Relaxed structures: P63mc Ru7B3(10-10) on P-3m1 AgScSe2(10-12)

2 cells of Ru7B3(10-10) on 2 of AgScSe2(10-12), with [1-210] along [1-210]; the film is strained by +4.2% and +0.2% in the plane and −1.7% along its normal. The learned potential PET-MAD placed the film on the substrate, for up to three pairs of terminations. DFT then relaxed up to 6 Å on each side of the interface, with the rest of the substrate held and the rest of the film rigid, and the same atoms of each slab alone.

The interface (20 Ag, 24 B, 56 Ru, 20 Sc and 40 Se atoms), relaxed in r2SCAN+rVV10:
160
Lattice="7.7702 0 0 0 9.4193 0 0 0 48" pbc="T T F"
Se 1.942 3.783 6.692
Se 5.827 3.783 6.692
Se 1.943 0.106 7.048
Se 5.828 0.106 7.048
Sc 3.883 1.993 7.153
Sc 7.768 1.993 7.153
Ag 1.937 6.944 7.379
Ag 5.822 6.944 7.379
Se 3.883 6.162 9.073
Se 7.768 6.162 9.073
Ag 3.879 9.019 9.191
Ag 7.764 9.019 9.191
Sc 1.941 4.293 9.307
Sc 5.826 4.293 9.307
Se 0.001 2.423 9.716
Se 3.886 2.423 9.716
Se 1.942 8.6 11.395
Se 5.828 8.6 11.395
Ag 1.942 2.013 11.709
Ag 5.828 2.013 11.709
Sc 0 6.723 11.709
Sc 3.885 6.723 11.709
Se 1.942 4.845 12.023
Se 5.828 4.845 12.023
Se 0 1.584 13.749
Se 3.885 1.584 13.749
Ag 0 4.417 14.063
Ag 3.885 4.417 14.063
Sc 1.942 9.126 14.063
Sc 5.828 9.126 14.063
Se 0 7.249 14.377
Se 3.885 7.249 14.377
Se 1.942 3.988 16.104
Se 5.828 3.988 16.104
Sc 0 2.111 16.418
Sc 3.885 2.111 16.418
Ag 1.942 6.82 16.418
Ag 5.828 6.82 16.418
Se 1.942 0.233 16.731
Se 5.828 0.233 16.731
Se 0 6.391 18.458
Se 3.885 6.391 18.458
Sc 1.942 4.514 18.772
Sc 5.828 4.514 18.772
Ag 0 9.224 18.772
Ag 3.885 9.224 18.772
Se 0 2.637 19.086
Se 3.885 2.637 19.086
Se 1.942 8.795 20.812
Se 5.828 8.795 20.812
Ag 1.942 2.208 21.126
Ag 5.828 2.208 21.126
Sc 0 6.918 21.126
Sc 3.885 6.918 21.126
Se 1.942 5.041 21.44
Se 5.828 5.041 21.44
Se 0 1.78 23.167
Se 3.885 1.78 23.167
Ag 0 4.612 23.481
Ag 3.885 4.612 23.481
Sc 1.942 9.322 23.481
Sc 5.828 9.322 23.481
Se 0 7.444 23.824
Se 3.885 7.451 23.791
Se 1.925 4.246 25.561
Se 5.843 4.247 25.561
Sc -0.001 2.324 25.767
Sc 3.885 2.337 25.783
Ag 1.92 7.061 25.9
Ag 5.846 7.061 25.899
Se 1.942 0.479 26.1
Se 5.827 0.479 26.1
Se 3.883 6.74 27.855
Sc 1.967 4.864 28.27
Sc 5.8 4.865 28.27
Se 7.768 6.853 28.315
Se 3.883 2.829 28.392
Se 7.768 2.923 28.406
Ag 1.558 0.23 28.66
Ag 6.208 0.231 28.661
Ru 3.883 1.237 30.238
Ru 3.883 6.028 30.229
Ru 1.536 2.81 30.418
Ru 6.229 2.81 30.418
Ru 1.432 7.363 30.417
Ru 6.333 7.363 30.417
B 2.184 4.789 30.726
B 5.581 4.79 30.727
B 2.207 9.347 30.747
B 5.558 9.347 30.747
Ru 7.768 0.232 31.229
Ru 7.768 5.003 31.217
Ru 3.882 3.615 31.607
Ru 3.882 8.259 31.587
B 7.767 2.351 31.792
B 7.767 7.074 31.892
Ru 2.399 1.185 32.439
Ru 5.365 1.186 32.44
Ru 2.387 5.887 32.504
Ru 5.378 5.888 32.504
Ru 1.447 3.517 32.992
Ru 6.317 3.518 32.991
Ru 1.483 8.252 33
Ru 6.281 8.253 32.999
B 3.882 4.611 33.45
B 3.882 9.331 33.446
Ru 7.768 1.152 33.719
Ru 7.768 5.833 33.755
Ru 3.882 2.637 34.337
Ru 3.882 7.368 34.337
B 1.662 2.22 34.655
B 6.104 2.219 34.653
B 1.667 6.926 34.657
B 6.099 6.926 34.655
Ru 2.497 0.311 35.09
Ru 5.266 0.313 35.088
Ru 2.496 4.999 35.091
Ru 5.269 5.001 35.089
Ru 7.765 3.44 35.289
Ru 7.765 8.149 35.289
Ru 0.003 1.087 36.437
Ru 0.003 5.797 36.437
Ru 2.465 2.647 36.644
Ru 5.3 2.665 36.635
Ru 2.465 7.357 36.644
Ru 5.3 7.375 36.635
B 1.68 4.581 37.076
B 6.095 4.585 37.075
B 1.68 9.291 37.076
B 6.095 9.295 37.075
Ru 3.884 0.317 37.38
Ru 3.884 5.027 37.38
Ru 0.001 3.478 37.989
Ru 0.001 8.188 37.989
B 3.889 2.239 38.28
B 3.889 6.948 38.28
Ru 1.474 1.175 38.722
Ru 6.294 1.18 38.72
Ru 1.474 5.885 38.722
Ru 6.294 5.89 38.72
Ru 2.402 3.514 39.237
Ru 5.366 3.52 39.236
Ru 2.402 8.224 39.237
Ru 5.366 8.23 39.236
B 7.767 4.68 39.843
B 7.767 9.39 39.843
Ru 3.885 1.27 40.215
Ru 3.885 5.98 40.215
Ru 0.001 2.596 40.539
Ru 0.001 7.305 40.539
B 2.111 2.404 41.077
B 5.662 2.407 41.078
B 2.111 7.113 41.077
B 5.662 7.117 41.078
Ru 1.523 0.341 41.186
Ru 6.244 0.345 41.187
Ru 1.523 5.051 41.186
Ru 6.244 5.054 41.187
Ru 3.887 3.673 41.351
Ru 3.887 8.383 41.351

The strained slab of P63mc Ru7B3(10-10) alone (24 B and 56 Ru atoms), relaxed in r2SCAN+rVV10:
80
Lattice="7.7702 0 0 0 9.4193 0 0 0 24" pbc="T T F"
Ru 3.882 1.526 6.53
Ru 3.882 6.235 6.53
Ru 1.429 2.772 6.676
Ru 6.334 2.773 6.676
Ru 1.429 7.482 6.676
Ru 6.334 7.482 6.676
B 2.15 0.159 6.76
B 5.613 0.159 6.759
B 2.15 4.868 6.76
B 5.613 4.869 6.759
Ru 7.766 0.286 7.283
Ru 7.766 4.995 7.283
Ru 3.882 3.789 7.608
Ru 3.882 8.499 7.608
B 7.767 2.359 8.075
B 7.767 7.068 8.075
Ru 2.351 1.217 8.621
Ru 5.412 1.218 8.621
Ru 2.351 5.927 8.621
Ru 5.412 5.927 8.621
Ru 1.462 3.583 9.173
Ru 6.301 3.584 9.172
Ru 1.462 8.292 9.173
Ru 6.301 8.293 9.172
B 3.881 4.677 9.556
B 3.881 9.387 9.556
Ru 7.768 1.167 9.878
Ru 7.768 5.877 9.878
Ru 3.881 2.7 10.448
Ru 3.881 7.409 10.448
B 6.087 2.249 10.797
B 1.678 2.25 10.799
B 1.678 6.96 10.799
B 6.087 6.959 10.797
Ru 2.513 0.334 11.234
Ru 5.249 0.337 11.232
Ru 2.513 5.043 11.234
Ru 5.249 5.046 11.232
Ru 7.765 3.483 11.427
Ru 7.765 8.192 11.427
Ru 0.002 1.13 12.574
Ru 0.002 5.84 12.574
Ru 2.464 2.691 12.781
Ru 5.3 2.708 12.773
Ru 2.464 7.4 12.781
Ru 5.3 7.418 12.773
B 1.679 4.624 13.214
B 6.094 4.628 13.213
B 1.679 9.334 13.214
B 6.094 9.338 13.213
Ru 3.883 0.36 13.518
Ru 3.883 5.07 13.518
Ru 0 3.521 14.126
Ru 0 8.231 14.126
B 3.888 2.282 14.418
B 3.888 6.991 14.418
Ru 1.473 1.218 14.86
Ru 6.293 1.223 14.858
Ru 1.473 5.928 14.86
Ru 6.293 5.933 14.858
Ru 2.402 3.557 15.375
Ru 5.365 3.563 15.374
Ru 2.402 8.267 15.375
Ru 5.365 8.273 15.374
B 7.767 0.014 15.98
B 7.767 4.723 15.98
Ru 3.884 1.313 16.353
Ru 3.884 6.023 16.353
Ru 0 2.639 16.677
Ru 0 7.348 16.677
B 2.111 2.447 17.215
B 5.661 2.45 17.216
B 2.111 7.156 17.215
B 5.661 7.16 17.216
Ru 1.522 0.384 17.324
Ru 6.244 0.388 17.324
Ru 1.522 5.093 17.324
Ru 6.244 5.097 17.324
Ru 3.886 3.716 17.489
Ru 3.886 8.426 17.489

The interface (20 Ag, 24 B, 56 Ru, 20 Sc and 40 Se atoms), relaxed in r2SCAN+rVV10:
160
Lattice="7.7702 0 0 0 9.4193 0 0 0 50.4" pbc="T T F"
Se 1.942 3.783 7.536
Se 5.827 3.783 7.536
Se 1.943 0.106 7.892
Se 5.828 0.106 7.892
Sc 3.883 1.993 7.997
Sc 7.768 1.993 7.997
Ag 1.937 6.944 8.223
Ag 5.822 6.944 8.223
Se 3.883 6.162 9.917
Se 7.768 6.162 9.917
Ag 3.879 9.019 10.035
Ag 7.764 9.019 10.035
Sc 1.941 4.293 10.151
Sc 5.826 4.293 10.151
Se 0.001 2.423 10.56
Se 3.886 2.423 10.56
Se 1.942 8.6 12.239
Se 5.828 8.6 12.239
Ag 1.942 2.013 12.553
Ag 5.828 2.013 12.553
Sc 0 6.723 12.553
Sc 3.885 6.723 12.553
Se 1.942 4.845 12.867
Se 5.828 4.845 12.867
Se 0 1.584 14.593
Se 3.885 1.584 14.593
Ag 0 4.417 14.907
Ag 3.885 4.417 14.907
Sc 1.942 9.126 14.907
Sc 5.828 9.126 14.907
Se 0 7.249 15.221
Se 3.885 7.249 15.221
Se 1.942 3.988 16.948
Se 5.828 3.988 16.948
Sc 0 2.111 17.262
Sc 3.885 2.111 17.262
Ag 1.942 6.82 17.262
Ag 5.828 6.82 17.262
Se 1.942 0.233 17.575
Se 5.828 0.233 17.575
Se 0 6.391 19.302
Se 3.885 6.391 19.302
Sc 1.942 4.514 19.616
Sc 5.828 4.514 19.616
Ag 0 9.224 19.616
Ag 3.885 9.224 19.616
Se 0 2.637 19.93
Se 3.885 2.637 19.93
Se 1.942 8.795 21.656
Se 5.828 8.795 21.656
Ag 1.942 2.208 21.97
Ag 5.828 2.208 21.97
Sc 0 6.918 21.97
Sc 3.885 6.918 21.97
Se 1.942 5.041 22.284
Se 5.828 5.041 22.284
Se 0 1.78 24.011
Se 3.885 1.78 24.011
Ag 0 4.612 24.324
Ag 3.885 4.612 24.324
Sc 1.942 9.322 24.324
Sc 5.828 9.322 24.324
Se 0.005 7.447 24.597
Se 3.887 7.431 24.655
Se 5.824 4.147 26.429
Se 1.943 4.186 26.419
Sc 3.863 2.253 26.599
Ag 5.85 6.956 26.579
Sc 0.051 2.25 26.688
Ag 1.916 7.09 26.656
Se 5.859 0.456 26.92
Se 1.961 0.441 26.986
Se 7.745 6.637 28.536
Se 3.839 6.729 28.817
Sc 1.823 4.761 29.081
Sc 5.845 4.771 29.077
Se 3.829 2.863 29.278
Ag 5.08 9.237 29.286
Se 7.729 2.76 29.505
Ag 7.724 8.333 30.475
Ru 2.084 2.137 30.977
Ru 5.543 2.16 30.974
Ru 2.423 6.896 30.953
Ru 5.197 6.896 30.968
B 1.694 0.189 31.354
B 5.967 0.197 31.373
Ru 3.823 4.456 31.64
B 1.716 5.126 31.598
B 5.93 5.119 31.601
Ru 3.806 0.018 31.797
Ru 7.704 1.235 32.292
B 3.814 2.417 32.334
Ru 7.704 6.054 32.307
B 3.806 7.339 32.427
Ru 1.406 3.681 33.044
Ru 6.24 3.683 33.048
Ru 1.456 8.373 33.036
Ru 6.179 8.379 33.039
Ru 2.311 1.353 33.532
Ru 5.324 1.357 33.532
Ru 2.421 6.026 33.542
Ru 5.216 6.023 33.543
B 7.709 0.14 34.021
B 7.713 4.862 34.02
Ru 3.824 3.673 34.245
Ru 3.818 8.463 34.312
Ru 7.706 2.226 34.903
Ru 7.707 6.966 34.87
B 5.481 2.65 35.207
B 2.165 2.651 35.207
B 2.151 7.339 35.209
B 5.495 7.338 35.204
Ru 1.332 4.556 35.661
Ru 6.309 4.561 35.66
Ru 1.337 9.257 35.662
Ru 6.299 9.263 35.662
Ru 3.821 1.417 35.874
Ru 3.821 6.127 35.875
Ru 3.823 3.775 36.995
Ru 3.823 8.484 36.995
Ru 1.351 2.197 37.193
Ru 6.285 2.214 37.202
Ru 1.351 6.906 37.193
Ru 6.285 6.924 37.202
B 2.159 0.286 37.63
B 5.502 0.273 37.637
B 2.159 4.996 37.63
B 5.502 4.982 37.637
Ru 7.707 4.643 37.943
Ru 7.707 9.353 37.943
Ru 3.827 1.397 38.582
Ru 3.827 6.107 38.582
B 7.709 2.503 38.746
B 7.709 7.213 38.746
Ru 2.376 3.713 39.304
Ru 5.268 3.714 39.311
Ru 2.376 8.423 39.304
Ru 5.268 8.424 39.311
Ru 1.429 1.382 39.862
Ru 6.215 1.387 39.864
Ru 1.429 6.092 39.862
Ru 6.215 6.097 39.864
Ru 7.716 3.698 40.442
Ru 7.716 8.407 40.442
B 3.819 0.124 40.493
B 3.819 4.833 40.493
Ru 3.823 2.202 41.12
Ru 3.823 6.912 41.12
B 1.719 2.405 41.756
B 5.92 2.407 41.76
Ru 2.162 4.467 41.814
Ru 5.483 4.476 41.817
B 1.719 7.115 41.756
B 5.92 7.117 41.76
Ru 2.162 9.177 41.814
Ru 5.483 9.186 41.817
Ru 7.71 1.065 42.147
Ru 7.71 5.775 42.147
Ru 7.691 3.313 42.907
Ru 7.691 8.022 42.907

The strained slab of P63mc Ru7B3(10-10) alone (24 B and 56 Ru atoms), relaxed in r2SCAN+rVV10:
80
Lattice="7.7702 0 0 0 9.4193 0 0 0 25.6" pbc="T T F"
Ru 2.441 2.167 6.889
Ru 5.211 2.167 6.887
Ru 2.441 6.876 6.889
Ru 5.211 6.877 6.887
B 1.67 0.311 7.247
B 5.982 0.311 7.245
B 1.67 5.021 7.247
B 5.982 5.021 7.245
Ru 3.826 4.626 7.493
Ru 3.826 9.335 7.493
Ru 7.711 1.33 8.093
Ru 7.711 6.039 8.093
B 3.826 2.564 8.31
B 3.826 7.274 8.31
Ru 1.434 3.677 8.81
Ru 6.218 3.678 8.807
Ru 1.434 8.387 8.81
Ru 6.218 8.388 8.808
Ru 2.343 1.335 9.379
Ru 5.309 1.335 9.379
Ru 2.343 6.044 9.379
Ru 5.309 6.045 9.379
B 7.711 0.162 9.788
B 7.711 4.872 9.788
Ru 3.827 3.758 10.095
Ru 3.827 8.468 10.095
Ru 7.71 2.252 10.661
Ru 7.71 6.962 10.661
B 2.176 2.664 11.023
B 5.48 2.663 11.022
B 2.176 7.374 11.023
B 5.48 7.372 11.022
Ru 1.315 4.552 11.458
Ru 6.333 4.556 11.457
Ru 1.315 9.261 11.458
Ru 6.333 9.266 11.457
Ru 3.827 1.419 11.662
Ru 3.827 6.129 11.662
Ru 3.829 3.775 12.791
Ru 3.829 8.484 12.791
Ru 1.356 2.197 12.989
Ru 6.291 2.214 12.998
Ru 1.356 6.906 12.989
Ru 6.291 6.924 12.998
B 2.165 0.287 13.426
B 5.507 0.273 13.433
B 2.165 4.996 13.426
B 5.507 4.982 13.433
Ru 7.712 4.643 13.739
Ru 7.712 9.353 13.739
Ru 3.832 1.398 14.378
Ru 3.832 6.107 14.378
B 7.715 2.503 14.542
B 7.715 7.213 14.542
Ru 2.381 3.713 15.1
Ru 5.274 3.714 15.107
Ru 2.381 8.423 15.1
Ru 5.274 8.424 15.107
Ru 1.435 1.383 15.658
Ru 6.221 1.388 15.66
Ru 1.435 6.092 15.658
Ru 6.221 6.097 15.66
Ru 7.722 3.698 16.238
Ru 7.722 8.408 16.238
B 3.825 0.124 16.289
B 3.825 4.833 16.289
Ru 3.829 2.203 16.916
Ru 3.829 6.912 16.916
B 1.725 2.405 17.552
B 5.925 2.407 17.556
Ru 2.168 4.467 17.61
Ru 5.488 4.476 17.613
B 1.725 7.115 17.552
B 5.925 7.117 17.556
Ru 2.168 9.177 17.61
Ru 5.488 9.186 17.613
Ru 7.715 1.066 17.943
Ru 7.715 5.775 17.943
Ru 7.697 3.313 18.703
Ru 7.697 8.022 18.703

The interface (20 Ag, 24 B, 56 Ru, 20 Sc and 40 Se atoms), relaxed in r2SCAN+rVV10:
160
Lattice="7.7702 0 0 0 9.4193 0 0 0 48" pbc="T T F"
Se 1.942 3.783 6.572
Se 5.827 3.783 6.572
Se 1.943 0.106 6.928
Se 5.828 0.106 6.928
Sc 3.883 1.993 7.032
Sc 7.768 1.993 7.032
Ag 1.937 6.944 7.258
Ag 5.822 6.944 7.258
Se 3.883 6.162 8.952
Se 7.768 6.162 8.952
Ag 3.879 9.019 9.07
Ag 7.764 9.019 9.07
Sc 1.941 4.293 9.186
Sc 5.826 4.293 9.186
Se 0.001 2.423 9.595
Se 3.886 2.423 9.595
Se 1.942 8.6 11.274
Se 5.828 8.6 11.274
Ag 1.942 2.013 11.588
Ag 5.828 2.013 11.588
Sc 0 6.723 11.588
Sc 3.885 6.723 11.588
Se 1.942 4.845 11.902
Se 5.828 4.845 11.902
Se 0 1.584 13.629
Se 3.885 1.584 13.629
Ag 0 4.417 13.942
Ag 3.885 4.417 13.942
Sc 1.942 9.126 13.942
Sc 5.828 9.126 13.942
Se 0 7.249 14.256
Se 3.885 7.249 14.256
Se 1.942 3.988 15.983
Se 5.828 3.988 15.983
Sc 0 2.111 16.297
Sc 3.885 2.111 16.297
Ag 1.942 6.82 16.297
Ag 5.828 6.82 16.297
Se 1.942 0.233 16.611
Se 5.828 0.233 16.611
Se 0 6.391 18.337
Se 3.885 6.391 18.337
Sc 1.942 4.514 18.651
Sc 5.828 4.514 18.651
Ag 0 9.224 18.651
Ag 3.885 9.224 18.651
Se 0 2.637 18.965
Se 3.885 2.637 18.965
Se 1.942 8.795 20.692
Se 5.828 8.795 20.692
Ag 1.942 2.208 21.006
Ag 5.828 2.208 21.006
Sc 0 6.918 21.006
Sc 3.885 6.918 21.006
Se 1.942 5.041 21.319
Se 5.828 5.041 21.319
Se 0 1.78 23.046
Se 3.885 1.78 23.046
Ag 0 4.612 23.36
Ag 3.885 4.612 23.36
Sc 1.942 9.322 23.36
Sc 5.828 9.322 23.36
Se 0.014 7.454 23.682
Se 3.871 7.455 23.681
Se 5.831 4.259 25.329
Se 1.947 4.253 25.449
Sc 0.026 2.296 25.618
Sc 3.865 2.296 25.619
Ag 5.824 7.184 25.698
Ag 1.948 6.975 25.797
Se 5.831 0.508 26.028
Se 1.946 0.436 26.101
Sc 5.843 5.015 27.853
Se 0.039 6.846 28.018
Se 3.875 6.845 28.018
Se 0.094 2.941 28.22
Se 3.808 2.939 28.222
Ag 0.527 0.084 28.801
Ag 3.397 0.081 28.798
Sc 1.952 4.848 28.827
Ru 5.843 7.726 29.467
Ru 5.836 3.098 29.616
Ru 5.845 0.623 30.519
Ru 0.381 6.783 30.647
Ru 3.537 6.783 30.648
Ru 0.41 2.22 30.661
Ru 3.501 2.211 30.663
Ru 5.845 5.418 30.666
B 4.109 8.811 30.908
B 7.578 8.81 30.907
B 4.103 4.181 30.975
B 7.588 4.189 30.973
Ru 1.96 4.478 31.49
Ru 1.959 9.139 31.453
B 1.954 1.786 32.117
Ru 5.843 2.971 32.131
B 1.957 6.555 32.112
Ru 5.841 7.664 32.057
Ru 4.356 0.602 32.692
Ru 7.333 0.604 32.69
Ru 4.313 5.312 32.783
Ru 7.376 5.315 32.783
Ru 0.499 7.678 33.235
Ru 3.417 7.675 33.235
Ru 0.513 2.946 33.282
Ru 3.403 2.942 33.283
B 5.849 4.189 33.83
B 5.85 8.869 33.811
Ru 1.96 0.602 34.006
Ru 1.96 5.319 34.071
Ru 5.842 2.047 34.641
Ru 5.843 6.775 34.634
B 0.311 1.683 34.964
B 3.607 1.676 34.967
B 0.298 6.426 34.95
B 3.62 6.42 34.953
Ru 4.428 4.481 35.386
Ru 7.262 4.5 35.392
Ru 4.428 9.191 35.386
Ru 7.262 9.209 35.392
Ru 1.959 2.917 35.59
Ru 1.959 7.627 35.59
Ru 1.966 0.565 36.737
Ru 1.966 5.275 36.737
Ru 4.438 2.13 36.931
Ru 7.258 2.13 36.932
Ru 4.438 6.839 36.931
Ru 7.258 6.84 36.932
B 0.304 4.042 37.352
B 3.625 4.041 37.353
B 0.304 8.751 37.352
B 3.625 8.751 37.353
Ru 5.848 4.462 37.718
Ru 5.848 9.171 37.718
Ru 1.964 2.938 38.269
Ru 1.964 7.647 38.269
B 5.848 1.765 38.572
B 5.848 6.475 38.572
Ru 0.46 0.632 39.027
Ru 3.469 0.633 39.025
Ru 0.46 5.341 39.027
Ru 3.469 5.342 39.025
Ru 4.396 3.007 39.576
Ru 7.299 3.007 39.573
Ru 4.396 7.717 39.576
Ru 7.299 7.717 39.573
B 1.964 4.107 40.052
B 1.964 8.816 40.052
Ru 5.848 0.659 40.36
Ru 5.848 5.369 40.36
Ru 1.967 2.022 40.861
Ru 1.967 6.732 40.861
B 4.08 1.678 41.142
B 7.621 1.677 41.137
B 4.08 6.387 41.142
B 7.621 6.386 41.137
Ru 0.578 4.484 41.479
Ru 3.349 4.486 41.479
Ru 0.578 9.194 41.479
Ru 3.349 9.195 41.479

The strained slab of P63mc Ru7B3(10-10) alone (24 B and 56 Ru atoms), relaxed in r2SCAN+rVV10:
80
Lattice="7.7702 0 0 0 9.4193 0 0 0 25.6" pbc="T T F"
Ru 5.847 3.351 6.912
Ru 5.847 8.061 6.912
Ru 5.849 0.911 7.689
Ru 5.849 5.621 7.689
Ru 0.294 2.216 7.968
Ru 3.634 2.216 7.968
B 4.037 4.296 8.028
B 7.658 4.295 8.029
Ru 0.294 6.926 7.967
Ru 3.632 6.922 7.968
B 4.04 9.001 8.032
B 7.66 9.005 8.029
Ru 1.964 4.543 8.718
Ru 1.964 9.253 8.718
B 1.963 1.914 9.298
B 1.962 6.623 9.299
Ru 5.85 3.014 9.376
Ru 5.849 7.724 9.376
Ru 4.373 0.625 9.925
Ru 7.327 0.628 9.925
Ru 4.373 5.335 9.925
Ru 7.327 5.338 9.925
Ru 0.505 2.999 10.499
Ru 3.424 2.995 10.5
Ru 0.504 7.709 10.499
Ru 3.424 7.705 10.5
B 5.854 4.189 11.066
B 5.854 8.899 11.066
Ru 1.965 0.637 11.232
Ru 1.965 5.346 11.233
Ru 5.848 2.065 11.888
Ru 5.848 6.774 11.888
B 0.315 1.715 12.178
B 3.614 1.709 12.181
B 0.315 6.425 12.178
B 3.613 6.419 12.181
Ru 4.433 4.507 12.609
Ru 7.266 4.525 12.614
Ru 4.433 9.216 12.609
Ru 7.266 9.235 12.614
Ru 1.963 2.943 12.813
Ru 1.963 7.653 12.813
Ru 1.971 0.591 13.96
Ru 1.971 5.3 13.96
Ru 4.442 2.155 14.154
Ru 7.263 2.156 14.155
Ru 4.442 6.865 14.154
Ru 7.263 6.865 14.155
B 0.309 4.067 14.575
B 3.63 4.067 14.576
B 0.309 8.777 14.575
B 3.63 8.776 14.576
Ru 5.853 4.487 14.941
Ru 5.853 9.197 14.941
Ru 1.968 2.964 15.492
Ru 1.968 7.673 15.492
B 5.852 1.791 15.795
B 5.852 6.501 15.795
Ru 0.465 0.658 16.25
Ru 3.474 0.658 16.248
Ru 0.465 5.367 16.25
Ru 3.474 5.368 16.248
Ru 4.4 3.033 16.799
Ru 7.303 3.033 16.796
Ru 4.4 7.742 16.799
Ru 7.303 7.743 16.796
B 1.968 4.132 17.275
B 1.968 8.842 17.275
Ru 5.853 0.685 17.583
Ru 5.853 5.395 17.583
Ru 1.971 2.048 18.084
Ru 1.971 6.757 18.084
B 4.085 1.703 18.364
B 7.626 1.703 18.36
B 4.085 6.413 18.364
B 7.626 6.412 18.36
Ru 0.582 4.51 18.702
Ru 3.354 4.511 18.702
Ru 0.582 9.22 18.702
Ru 3.354 9.221 18.702
